Relaxed structures from a DFT study of interstitial H in amorphous In-Ga oxide (In:Ga = 3:1)

They can include metastable forms and reference structures, such as a clean host or a free molecule. Learned potentials proposed many of the starting structures, and made any amorphous part.

A periodic cell (Ga18HIn54O108, charge -1), relaxed in r2SCAN:
181
Lattice="13.2832 0 0 0 13.2832 0 0 0 13.2832" pbc="T T T"
O 8.005 12.519 0.003
O 13.214 0.339 0.054
In 10.911 2.038 0.193
O 5.096 2.304 0.231
In 0.713 2.575 0.152
O 10.272 11.382 0.25
O 4.034 4.802 0.304
O 12.887 11.018 0.303
O 13.034 5.153 0.358
O 5.8 7.524 0.357
In 12.272 7.184 0.866
O 5.221 12.672 0.942
Ga 9.377 12.746 1.215
In 9.517 5.353 1.329
Ga 11.393 10.114 1.313
In 3.783 1.071 1.418
Ga 8.39 8.855 1.405
O 2.185 12.925 1.408
O 3.106 8.79 1.465
O 12.301 2.775 1.646
In 6.574 3.422 1.599
O 6.845 9.812 1.616
O 7.435 1.533 1.653
O 10.592 0.691 1.759
In 2.929 10.986 1.841
O 1.794 3.09 2.041
O 8.621 7.143 2.004
In 0.156 12.507 2.029
In 5.161 8.496 2.086
In 3.238 4.684 2.356
O 12.229 8.666 2.367
O 9.751 9.621 2.385
In 13.018 4.619 2.506
O 1.429 5.838 2.471
O 11.267 5.944 2.458
In 6.417 11.672 2.453
O 8.078 4.529 2.634
O 4.938 3.541 2.84
O 1.208 10.83 2.849
O 11.766 11.403 2.757
O 4.018 6.588 2.916
O 4.627 10.58 2.889
O 8.538 12.322 2.864
In 2.128 7.719 3.016
O 3.354 1.104 3.423
In 11.589 1.777 3.497
In 10.685 7.816 3.649
O 0.047 0.575 3.677
In 7.908 1.032 3.68
In 7.559 6.211 3.735
O 6.238 7.907 3.833
O 9.641 2.26 3.934
In 10.041 11.193 3.949
O 6.1 13.139 3.912
In 1.622 2.254 4.044
In 13.136 9.933 4.045
O 12.939 3.406 4.272
O 0.683 8.033 4.419
O 3.568 8.632 4.448
Ga 4.44 0.217 4.585
Ga 4.609 7.039 4.662
O 8.821 7.715 4.772
Ga 4.422 10.243 4.789
O 7.039 2.522 4.926
In 5.104 3.513 4.931
O 2.96 3.902 4.911
O 5.726 5.575 4.905
O 11.264 9.529 4.865
O 6.282 10.397 4.898
Ga 7.388 8.877 5.193
O 3.688 11.941 5.214
O 11.415 6.693 5.303
In 8.984 3.41 5.486
O 8.285 5.319 5.541
O 8.727 10.361 5.454
O 0.46 11.164 5.692
O 10.966 12.215 5.657
O 11.596 1.531 5.82
In 13.045 13.166 5.81
O 8.255 0.216 5.851
O 4.525 1.58 5.866
O 1.436 1.423 6.002
In 13.269 7.067 6.119
In 7.258 11.713 6.209
O 3.571 6.698 6.3
In 12.409 3.518 6.403
O 0.546 5.098 6.533
In 9.745 6.576 6.546
O 6.549 7.958 6.628
O 4.275 9.762 6.708
In 10.49 10.225 6.681
O 10.499 4.419 6.849
In 2.574 4.906 6.797
In 6.675 1.584 6.889
In 6.569 5.809 6.877
In 10.057 0.514 6.953
Ga 3.007 1.697 6.954
O 5.893 3.78 6.995
Ga 3.119 8.331 7.079
O 1.303 8.571 7.076
O 5.801 12.815 7.179
Ga 0.653 10.318 7.292
In 3.875 11.793 7.312
O 8.755 2.342 7.386
O 10.162 8.362 7.637
H 12.334 2.484 7.923
O 3.052 3.235 7.982
O 7.432 10.485 7.978
O 13.036 12.796 7.968
O 3.189 0.327 8.149
O 12.269 10.056 8.133
O 9.891 11.735 8.066
O 8.353 5.964 8.169
O 12.596 6.932 8.21
In 5.856 9.165 8.307
O 2.027 11.058 8.257
In 9.21 4.039 8.609
O 5.489 5.837 8.748
O 5.872 1.724 8.803
Ga 11.613 8.367 8.763
O 3.812 8.392 8.864
O 2.208 5.707 9.002
In 5.414 3.669 9.093
In 1.438 13.081 9.148
O 4.794 11.124 9.177
Ga 8.428 11.325 9.214
O 10.727 0.779 9.253
Ga 0.325 5.833 9.282
In 11.588 11.986 9.26
O 0.119 4.021 9.356
O 7.762 13.025 9.444
In 5.649 13.096 9.46
Ga 7.229 6.287 9.841
O 6.959 8.193 9.81
In 12.175 2.336 9.868
In 2.019 3.347 9.925
O 7.385 4.211 9.871
In 3.907 6.595 9.991
In 3.016 10.238 9.998
O 0.885 1.534 10.127
O 10.395 3.731 10.304
O 11.33 8.653 10.508
In 9.152 0.59 10.719
O 4.025 3.576 10.681
O 2.428 12.235 10.74
O 9.421 11.307 10.76
O 12.997 6.144 11.01
O 1.443 9.31 10.962
O 12.486 11.581 11.031
O 8.631 6.244 11.127
O 5.704 6.39 11.238
O 5.345 13.263 11.497
O 4.375 9.425 11.557
In 8.309 4.035 11.738
O 6.772 10.621 11.738
O 8.011 1.913 11.823
O 3.031 6.848 11.85
In 9.9 7.804 11.762
In 6.334 8.541 11.796
In 12.876 9.515 11.837
In 11.6 4.78 11.892
O 12.341 2.802 12.027
O 1.836 3.895 12.098
O 10.646 0.433 12.159
In 4.942 11.431 12.349
In 1.301 5.926 12.43
Ga 8.524 10.941 12.351
Ga 3.693 3.243 12.498
Ga 11.843 12.342 12.617
In 1.818 12.86 12.563
In 2.64 8.772 12.67
O 8.509 9.022 12.798
O 2.623 1.607 12.929
In 6.597 0.83 13.01
Ga 5.465 5.821 12.974
O 10.634 6.302 13.002
O 2.965 11.003 13.048
O 11.316 8.858 13.131
O 9.84 3.802 13.212
O 6.944 4.688 13.245
O 0.729 7.896 13.204

A periodic cell (Ga18HIn54O108, charge -1), relaxed in HSE06:
181
Lattice="13.2832 0 0 0 13.2832 0 0 0 13.2832" pbc="T T T"
O 8 12.511 0.032
O 13.21 0.325 0.059
In 0.706 2.577 0.149
In 10.904 2.051 0.185
O 5.079 2.282 0.236
O 4.018 4.791 0.294
O 12.885 11.015 0.294
O 10.278 11.391 0.263
O 13.049 5.162 0.357
O 5.767 7.525 0.355
In 12.283 7.186 0.863
O 5.229 12.667 0.934
Ga 9.385 12.742 1.227
In 9.545 5.36 1.34
Ga 11.397 10.113 1.314
In 3.791 1.021 1.396
Ga 8.399 8.851 1.417
O 2.183 12.9 1.413
O 3.101 8.778 1.47
O 12.292 2.783 1.633
In 6.562 3.429 1.606
O 7.409 1.548 1.665
O 6.853 9.795 1.662
O 10.557 0.729 1.755
In 2.914 10.958 1.848
O 8.632 7.138 2.004
In 0.151 12.502 2.03
O 1.759 3.122 2.055
In 5.16 8.493 2.098
In 3.236 4.688 2.34
O 12.224 8.66 2.368
O 9.758 9.62 2.392
In 6.419 11.669 2.441
In 13.039 4.612 2.495
O 1.438 5.837 2.501
O 11.287 5.945 2.454
O 8.076 4.55 2.609
O 1.194 10.835 2.849
O 11.758 11.407 2.752
O 4.948 3.6 2.854
O 4.015 6.585 2.928
O 4.623 10.584 2.882
O 8.545 12.325 2.875
In 2.141 7.709 3.033
O 3.37 1.118 3.394
In 11.581 1.789 3.486
O 0.024 0.58 3.659
In 7.9 1.033 3.678
In 7.568 6.209 3.736
In 10.697 7.824 3.655
O 6.243 7.89 3.835
O 6.099 13.136 3.887
O 9.636 2.242 3.971
In 1.624 2.251 4.028
In 13.137 9.935 4.046
In 10.042 11.186 3.952
O 12.922 3.403 4.262
O 0.695 8.05 4.42
O 3.594 8.634 4.443
Ga 4.443 0.222 4.566
Ga 4.615 7.032 4.668
O 8.826 7.71 4.766
Ga 4.437 10.247 4.79
O 7.033 2.514 4.933
In 5.104 3.521 4.94
O 2.966 3.875 4.943
O 5.733 5.578 4.929
O 11.268 9.542 4.861
O 6.293 10.389 4.91
Ga 7.393 8.868 5.198
O 3.715 11.945 5.218
O 11.421 6.722 5.312
In 8.966 3.408 5.497
O 8.289 5.319 5.537
O 8.732 10.357 5.467
O 0.442 11.174 5.689
O 10.953 12.21 5.66
O 11.601 1.519 5.825
In 13.044 13.173 5.8
O 8.242 0.211 5.87
O 4.531 1.576 5.852
O 1.449 1.397 5.956
In 13.278 7.08 6.116
In 7.263 11.703 6.218
O 3.556 6.701 6.296
In 12.396 3.536 6.381
O 0.542 5.112 6.504
In 9.748 6.576 6.537
O 6.561 7.954 6.639
O 4.28 9.768 6.712
In 10.498 10.226 6.681
O 10.492 4.424 6.836
In 2.56 4.907 6.794
In 10.055 0.517 6.925
In 6.671 1.58 6.888
Ga 3.001 1.705 6.924
In 6.577 5.803 6.888
O 5.9 3.777 7.007
Ga 3.122 8.338 7.077
O 1.31 8.591 7.057
O 5.814 12.81 7.187
Ga 0.658 10.334 7.289
In 3.888 11.801 7.315
O 8.758 2.351 7.385
O 10.183 8.357 7.624
H 12.357 2.511 7.894
O 3.021 3.231 7.961
O 7.425 10.499 7.998
O 13.068 12.789 7.96
O 3.174 0.329 8.112
O 12.274 10.058 8.127
O 9.912 11.732 8.078
O 8.358 5.956 8.168
O 12.628 6.952 8.212
In 5.859 9.168 8.302
O 2.039 11.059 8.256
In 9.22 4.043 8.609
O 5.869 1.716 8.795
O 5.501 5.821 8.762
Ga 11.621 8.37 8.763
O 3.82 8.398 8.858
O 2.219 5.72 8.988
In 5.438 3.659 9.107
In 1.459 13.094 9.142
O 4.784 11.144 9.184
Ga 8.447 11.336 9.214
In 11.617 12.014 9.237
O 10.746 0.79 9.258
O 0.147 4.02 9.343
Ga 0.338 5.831 9.274
O 7.786 13.035 9.455
In 5.682 13.093 9.462
Ga 7.229 6.29 9.848
O 6.924 8.191 9.818
In 12.186 2.36 9.852
In 2.027 3.331 9.912
O 7.403 4.207 9.881
In 3.906 6.606 9.975
In 3.006 10.25 10.001
O 0.879 1.54 10.097
O 10.429 3.748 10.277
O 11.331 8.62 10.512
In 9.171 0.604 10.717
O 4.023 3.527 10.672
O 9.376 11.286 10.783
O 2.392 12.239 10.754
O 13.005 6.114 11.001
O 1.436 9.343 10.984
O 12.433 11.568 11.027
O 8.62 6.253 11.139
O 5.685 6.39 11.241
O 4.344 9.43 11.548
O 5.38 13.244 11.496
O 8.02 1.912 11.824
In 8.287 4.04 11.756
O 3.01 6.851 11.822
In 9.899 7.804 11.778
In 6.287 8.532 11.795
In 12.862 9.524 11.83
O 6.734 10.584 11.824
In 11.604 4.782 11.892
O 12.337 2.808 12.027
O 1.836 3.882 12.092
O 10.637 0.44 12.17
In 1.299 5.915 12.409
Ga 8.497 10.932 12.369
In 4.924 11.437 12.353
Ga 3.684 3.224 12.496
Ga 11.826 12.337 12.618
In 1.8 12.842 12.581
In 2.627 8.763 12.668
O 8.527 9.024 12.818
In 6.609 0.831 13.014
O 2.602 1.595 12.951
Ga 5.445 5.819 12.973
O 10.648 6.3 12.999
O 11.33 8.855 13.133
O 2.973 11.002 13.062
O 9.829 3.814 13.207
O 6.901 4.664 13.235
O 0.733 7.877 13.194

A periodic cell (Ga18HIn54O108, charge -1), relaxed in r2SCAN:
181
Lattice="13.2832 0 0 0 13.2832 0 0 0 13.2832" pbc="T T T"
O 7.976 12.467 0.018
O 13.169 0.414 0.067
O 7.051 4.762 0.061
In 10.906 2.078 0.158
In 0.714 2.59 0.154
O 4.145 4.729 0.192
O 5.149 2.264 0.255
O 12.835 5.199 0.344
O 12.9 11.103 0.323
O 10.275 11.46 0.287
O 5.68 7.538 0.396
In 12.14 7.261 0.81
O 5.212 12.673 0.935
Ga 9.336 12.794 1.226
In 9.431 5.434 1.289
Ga 11.373 10.169 1.328
In 3.817 1.02 1.426
O 2.158 12.947 1.44
O 1.742 6.004 1.499
O 3.063 8.813 1.45
Ga 8.326 8.843 1.486
O 12.296 2.865 1.62
In 6.65 3.38 1.621
O 10.538 0.781 1.74
O 7.518 1.49 1.663
O 6.796 9.812 1.716
In 2.877 10.972 1.863
O 8.394 7.105 1.998
O 1.708 3.226 2.1
In 3.3 4.695 2.146
In 0.122 12.55 2.061
In 5.098 8.525 2.156
O 11.141 6.078 2.413
O 12.252 8.729 2.351
O 9.735 9.586 2.424
In 13.094 4.733 2.488
In 6.402 11.691 2.458
O 8.16 4.459 2.712
O 4.971 3.582 2.807
O 11.721 11.45 2.772
In 2.058 7.577 2.859
O 4.59 10.651 2.913
O 1.189 10.944 2.916
O 8.547 12.324 2.887
O 3.924 6.511 3.015
O 3.351 1.166 3.423
In 11.617 1.853 3.389
O 13.275 0.603 3.721
In 7.936 1.002 3.721
H 0.516 5.752 3.738
In 10.7 7.852 3.658
In 7.535 6.184 3.755
O 6.209 7.879 3.864
O 6.084 13.18 3.878
In 10.038 11.207 3.987
In 1.598 2.313 4.08
In 13.157 9.966 4.058
O 9.771 2.009 4.261
O 12.871 3.324 4.345
O 0.784 8.1 4.353
O 3.615 8.648 4.375
Ga 4.422 0.224 4.561
Ga 4.571 7.039 4.696
O 8.813 7.731 4.774
Ga 4.422 10.252 4.804
O 7.077 2.545 4.892
In 5.116 3.5 4.9
O 5.698 5.564 4.949
O 11.29 9.575 4.898
O 6.292 10.408 4.936
O 2.99 3.809 5.016
Ga 7.365 8.863 5.2
O 11.418 6.747 5.319
O 3.719 11.961 5.258
In 8.985 3.455 5.479
O 8.755 10.366 5.501
O 8.276 5.346 5.569
O 0.425 11.218 5.719
O 10.962 12.317 5.703
O 8.218 0.203 5.909
O 4.605 1.55 5.872
In 13.072 13.24 5.874
O 1.514 1.377 5.996
In 0.038 7.099 6.018
O 3.542 6.72 6.329
In 7.29 11.673 6.295
O 11.817 1.634 6.42
In 12.435 3.654 6.467
O 0.635 5.172 6.481
In 9.739 6.633 6.557
O 6.537 7.957 6.653
O 4.266 9.766 6.726
In 10.517 10.253 6.728
In 2.633 4.885 6.814
In 10.059 0.606 6.918
In 6.692 1.583 6.878
Ga 3.066 1.704 6.93
O 10.487 4.464 6.87
In 6.537 5.806 6.904
O 5.929 3.733 7.007
O 1.282 8.623 7.037
Ga 3.089 8.357 7.092
Ga 0.669 10.379 7.311
O 5.859 12.801 7.284
O 8.76 2.372 7.39
In 3.917 11.818 7.35
O 10.178 8.39 7.688
O 3.144 3.21 7.997
O 13.144 12.784 8.026
O 12.611 6.907 8.123
O 7.433 10.478 8.051
O 3.267 0.371 8.172
O 8.315 6.003 8.17
O 12.294 10.068 8.165
O 9.901 11.709 8.178
In 5.823 9.17 8.319
O 2.07 11.092 8.261
O 12.975 3.811 8.63
In 9.172 4.086 8.6
O 5.404 5.783 8.753
Ga 11.679 8.343 8.758
O 6.176 1.675 8.905
O 3.75 8.352 8.876
In 5.447 3.584 9.093
O 2.097 5.454 9.063
Ga 0.167 5.595 9.082
O 10.775 0.855 9.228
O 4.805 11.1 9.209
In 11.655 12.034 9.229
In 1.524 13.166 9.172
Ga 8.529 11.09 9.351
In 5.822 13.02 9.506
O 6.87 8.199 9.835
In 12.139 2.365 9.926
In 2.073 3.408 9.915
O 7.361 4.253 9.875
Ga 7.182 6.312 9.851
O 7.906 12.751 9.889
O 0.886 1.686 10.04
In 3.854 6.554 10.005
In 3.003 10.247 10.001
O 10.276 3.633 10.327
O 11.515 8.393 10.535
In 9.166 0.913 10.623
O 4.071 3.466 10.672
O 9.359 10.425 10.823
O 2.398 12.286 10.785
O 13.089 5.655 10.874
O 1.411 9.403 10.949
O 8.609 6.307 11.085
O 12.378 11.597 11.058
O 5.686 6.377 11.256
O 5.312 13.274 11.491
O 4.297 9.421 11.572
In 8.295 4.128 11.736
In 9.801 8.007 11.675
O 7.958 2.007 11.848
O 2.922 6.843 11.795
In 6.247 8.543 11.837
In 12.837 9.542 11.826
O 6.659 10.613 11.81
In 11.491 4.834 11.941
O 12.331 2.838 12.011
O 10.588 0.473 12.108
O 1.86 3.868 12.094
Ga 8.424 10.869 12.372
In 4.849 11.452 12.35
Ga 3.741 3.161 12.474
In 1.281 5.885 12.585
Ga 11.781 12.379 12.644
In 1.75 12.829 12.623
In 2.558 8.751 12.652
O 10.505 6.43 12.929
O 8.375 8.983 12.908
In 6.609 0.792 12.987
O 2.635 1.602 12.982
Ga 5.536 5.826 13
O 0.561 7.949 13.042
O 11.221 8.983 13.118
O 2.903 11.014 13.071
O 9.841 3.857 13.198

A periodic cell (Ga18HIn54O108, charge -1), relaxed in HSE06:
181
Lattice="13.2832 0 0 0 13.2832 0 0 0 13.2832" pbc="T T T"
O 7.035 4.734 0.041
O 7.998 12.47 0.01
O 13.184 0.409 0.073
In 0.717 2.57 0.145
In 10.901 2.095 0.159
O 4.157 4.713 0.184
O 5.14 2.24 0.265
O 12.917 11.111 0.318
O 10.3 11.467 0.308
O 12.832 5.218 0.352
O 5.655 7.535 0.389
In 12.138 7.271 0.81
O 5.228 12.665 0.934
Ga 9.353 12.79 1.228
In 9.426 5.457 1.288
Ga 11.386 10.172 1.333
In 3.822 0.982 1.417
O 3.071 8.802 1.449
O 1.77 6.006 1.474
Ga 8.333 8.84 1.499
O 2.162 12.921 1.452
O 12.306 2.86 1.609
In 6.642 3.387 1.624
O 10.504 0.823 1.743
O 7.496 1.504 1.674
O 6.807 9.808 1.752
In 2.873 10.946 1.872
O 8.342 7.096 1.978
O 1.703 3.241 2.11
In 3.307 4.696 2.123
In 0.129 12.538 2.073
In 5.11 8.524 2.156
O 11.114 6.116 2.403
O 12.259 8.736 2.352
O 9.745 9.573 2.435
In 13.104 4.714 2.462
In 6.401 11.687 2.459
O 8.147 4.478 2.694
O 4.983 3.629 2.817
In 2.058 7.562 2.844
O 11.719 11.456 2.768
O 4.59 10.64 2.911
O 1.185 10.929 2.913
O 8.559 12.329 2.887
O 3.892 6.497 3.044
O 3.369 1.168 3.406
In 11.61 1.858 3.379
O 13.254 0.603 3.708
In 7.936 1.004 3.715
H 0.47 5.76 3.692
In 10.719 7.866 3.666
In 7.53 6.186 3.753
O 6.197 7.865 3.865
O 6.092 13.173 3.865
In 10.047 11.205 3.988
In 1.603 2.313 4.07
In 13.173 9.952 4.066
O 9.774 2.01 4.283
O 12.863 3.31 4.342
O 0.787 8.077 4.335
O 3.624 8.651 4.404
Ga 4.433 0.225 4.553
Ga 4.561 7.033 4.705
O 8.813 7.732 4.761
Ga 4.44 10.25 4.812
O 7.076 2.537 4.891
In 5.121 3.507 4.906
O 11.302 9.593 4.895
O 6.307 10.4 4.949
O 5.695 5.567 4.971
O 2.998 3.769 5.056
Ga 7.366 8.853 5.205
O 11.425 6.783 5.335
O 3.75 11.961 5.264
In 8.963 3.459 5.48
O 8.768 10.373 5.507
O 8.272 5.351 5.559
O 0.415 11.228 5.715
O 10.956 12.328 5.706
O 8.209 0.203 5.921
O 4.617 1.547 5.863
In 13.077 13.247 5.871
O 1.527 1.356 5.957
In 0.048 7.107 6.027
O 3.527 6.712 6.339
In 7.299 11.667 6.303
O 11.832 1.634 6.44
O 0.63 5.174 6.448
In 12.415 3.668 6.45
In 9.733 6.633 6.543
O 6.543 7.952 6.659
O 4.279 9.774 6.741
In 10.527 10.253 6.726
O 10.471 4.47 6.847
In 2.615 4.881 6.813
In 10.06 0.633 6.869
In 6.689 1.579 6.877
Ga 3.065 1.719 6.901
In 6.538 5.802 6.912
O 5.943 3.729 7.015
O 1.291 8.646 7
Ga 3.093 8.366 7.08
Ga 0.676 10.396 7.308
O 5.872 12.793 7.292
O 8.766 2.382 7.383
In 3.927 11.827 7.356
O 10.201 8.381 7.669
O 3.128 3.212 7.984
O 13.171 12.78 8.027
O 3.247 0.376 8.136
O 12.658 6.931 8.141
O 7.429 10.483 8.059
O 8.314 5.995 8.165
O 12.303 10.07 8.153
O 9.925 11.686 8.195
In 5.82 9.177 8.311
O 2.081 11.093 8.26
O 12.905 3.84 8.602
In 9.179 4.092 8.595
O 5.401 5.766 8.762
Ga 11.688 8.35 8.755
O 6.165 1.666 8.893
O 3.743 8.353 8.867
In 5.469 3.578 9.101
O 2.084 5.43 9.075
Ga 0.157 5.586 9.095
O 4.797 11.117 9.219
In 11.675 12.057 9.215
In 1.537 13.196 9.17
O 10.788 0.867 9.262
Ga 8.545 11.083 9.348
In 5.849 13.015 9.508
O 6.824 8.193 9.833
In 12.135 2.398 9.921
In 2.11 3.406 9.919
O 7.372 4.254 9.879
Ga 7.178 6.313 9.855
O 7.922 12.74 9.897
O 0.883 1.73 9.989
In 3.851 6.567 9.991
In 2.992 10.261 10.001
O 10.279 3.677 10.323
O 11.497 8.403 10.53
In 9.185 0.877 10.653
O 4.086 3.418 10.674
O 9.309 10.394 10.836
O 2.357 12.301 10.793
O 13.086 5.637 10.885
O 1.409 9.439 10.975
O 8.592 6.326 11.094
O 12.327 11.582 11.055
O 5.667 6.379 11.255
O 5.349 13.255 11.493
O 4.269 9.425 11.563
In 8.303 4.123 11.732
In 9.796 8.012 11.685
O 7.977 1.998 11.844
O 2.894 6.845 11.764
In 6.203 8.532 11.827
In 12.826 9.539 11.819
O 6.625 10.578 11.877
O 12.326 2.841 12.011
In 11.492 4.84 11.954
O 10.593 0.478 12.141
O 1.865 3.856 12.103
Ga 8.393 10.852 12.38
In 4.841 11.458 12.356
Ga 3.745 3.139 12.48
In 1.279 5.877 12.581
In 2.549 8.741 12.646
Ga 11.786 12.375 12.65
In 1.741 12.801 12.646
O 10.508 6.435 12.924
O 8.39 8.986 12.931
In 6.623 0.793 12.994
O 2.628 1.588 13
Ga 5.541 5.819 12.993
O 0.558 7.94 13.034
O 11.236 8.987 13.12
O 2.92 11.016 13.086
O 9.841 3.873 13.202

A periodic cell (Ga18HIn54O108, charge -1), relaxed in r2SCAN:
181
Lattice="13.2832 0 0 0 13.2832 0 0 0 13.2832" pbc="T T T"
O 12.973 0.319 0.014
In 11.027 1.987 0.025
O 7.107 4.753 0.127
O 4.136 4.801 0.213
O 13.057 5.24 0.22
O 10.198 11.474 0.172
O 7.783 12.342 0.217
O 5.09 2.319 0.315
O 5.67 7.535 0.32
O 12.811 11.017 0.272
In 0.674 3.219 0.389
O 5.015 12.699 0.89
In 12.292 7.139 0.972
In 9.289 5.422 1.221
Ga 9.275 12.722 1.233
Ga 11.365 10.142 1.297
O 2.063 13.022 1.343
In 3.581 1.225 1.431
O 3.048 8.828 1.498
Ga 8.298 8.802 1.514
O 10.419 0.778 1.597
O 12.239 2.821 1.578
O 7.415 1.454 1.702
In 6.595 3.351 1.694
O 6.778 9.772 1.738
In 2.905 11.089 1.827
O 2.137 3.001 1.972
O 8.264 7.056 2.025
In 0.073 12.57 1.96
In 5.119 8.498 2.132
In 3.333 4.813 2.175
In 6.347 11.716 2.252
O 12.256 8.731 2.385
O 9.722 9.563 2.423
O 1.536 5.797 2.514
O 10.981 6.145 2.494
O 11.673 11.475 2.719
O 8.195 4.412 2.832
O 1.173 10.987 2.849
O 4.959 3.696 2.896
O 4.149 6.647 2.926
O 4.59 10.632 2.91
O 8.546 12.241 2.896
In 2.173 7.677 3.044
In 11.478 1.771 3.202
O 3.347 1.109 3.474
H 0.807 4.783 3.501
O 13.233 0.73 3.634
In 7.848 0.846 3.723
In 10.663 7.962 3.688
O 6.06 13.043 3.838
In 7.553 6.202 3.857
O 6.256 7.918 3.941
In 1.666 2.369 4.015
In 11.54 4.756 3.967
In 13.192 9.97 4.029
In 10.053 11.241 4.021
O 0.302 4.089 4.067
O 9.755 1.643 4.318
O 0.683 8.048 4.398
O 3.598 8.668 4.471
Ga 4.449 0.182 4.566
Ga 4.641 7.07 4.721
O 7.062 2.51 4.761
Ga 4.466 10.279 4.811
O 8.861 7.713 4.866
O 11.324 9.592 4.913
In 5.147 3.48 4.966
In 8.945 3.475 4.981
O 5.727 5.567 5.027
O 6.311 10.385 5.05
O 11.52 6.574 5.229
Ga 7.375 8.851 5.283
O 3.724 11.944 5.28
O 3.08 3.619 5.433
O 8.79 10.357 5.529
O 8.356 5.303 5.666
O 0.457 11.238 5.656
O 11.012 12.38 5.702
In 13.141 13.277 5.789
O 8.181 0.166 5.943
O 1.497 1.405 5.889
O 4.709 1.486 5.882
O 11.933 1.821 6.142
In 0.146 7.08 6.122
O 3.423 6.744 6.217
In 7.322 11.634 6.39
In 10.115 0.81 6.626
In 9.812 6.571 6.649
O 6.499 7.913 6.71
Ga 3.064 1.831 6.79
In 12.455 3.667 6.845
O 0.703 5.155 6.829
O 4.301 9.795 6.76
In 10.536 10.217 6.75
In 6.779 1.584 6.869
O 6.032 3.646 7.038
In 6.499 5.766 7.009
Ga 3.131 8.386 7.045
O 1.335 8.677 7.023
O 8.863 2.533 7.065
In 2.86 4.943 7.147
Ga 0.693 10.419 7.263
O 10.729 4.761 7.408
In 3.953 11.854 7.375
O 5.903 12.799 7.37
O 10.253 8.332 7.681
O 13.192 12.833 7.928
O 3.218 0.418 8.022
O 12.702 7.003 8.13
O 12.333 10.083 8.114
O 7.432 10.426 8.123
O 3.118 3.103 8.153
O 8.233 6.018 8.238
O 9.911 11.531 8.237
O 2.077 11.103 8.254
O 4.817 5.504 8.444
In 5.796 9.171 8.359
In 9.078 4.03 8.529
Ga 11.736 8.386 8.796
O 10.762 0.838 8.946
O 13.079 3.647 8.882
O 3.766 8.314 8.86
O 6.479 1.671 8.969
Ga 0.152 5.548 8.987
In 5.394 3.465 9.114
In 11.673 12.105 9.117
In 1.576 13.144 9.121
O 2.033 5.421 9.274
O 4.791 11.094 9.251
Ga 8.577 10.994 9.415
In 5.945 12.987 9.529
O 7.269 4.32 9.901
O 6.862 8.143 9.872
In 1.997 3.266 9.999
Ga 7.392 6.328 9.99
In 3.867 6.519 10.021
In 2.954 10.198 9.975
O 7.984 12.657 10.005
In 12.077 2.149 10.062
O 0.839 1.486 10.22
O 9.94 3.172 10.267
In 9.11 1.051 10.434
O 11.527 8.448 10.558
O 4.057 3.383 10.705
O 12.821 5.784 10.72
O 2.418 12.268 10.785
O 1.388 9.306 10.936
O 9.275 10.25 10.908
O 12.347 11.559 10.957
O 8.809 6.232 11.158
O 5.729 6.258 11.176
O 5.286 0.028 11.448
O 4.258 9.431 11.553
In 8.257 3.947 11.736
O 10.705 0.548 11.773
O 2.977 6.896 11.821
In 9.861 8.039 11.766
In 6.207 8.59 11.838
O 6.577 10.643 11.849
O 7.879 1.886 11.903
In 12.841 9.556 11.858
O 12.361 2.972 11.979
O 1.85 4.03 12.043
In 11.467 4.888 12.042
In 1.14 6.053 12.077
In 4.694 11.508 12.253
Ga 8.344 10.84 12.412
Ga 3.706 3.219 12.495
Ga 11.725 12.338 12.525
In 1.657 13.074 12.507
In 2.556 8.806 12.703
O 2.542 1.723 12.874
O 8.329 8.938 12.949
In 6.493 0.77 13.037
Ga 5.576 5.811 12.968
O 10.559 6.438 13.099
O 0.611 7.905 13.09
O 2.796 11.015 13.055
O 9.856 3.819 13.165
O 11.258 8.898 13.173
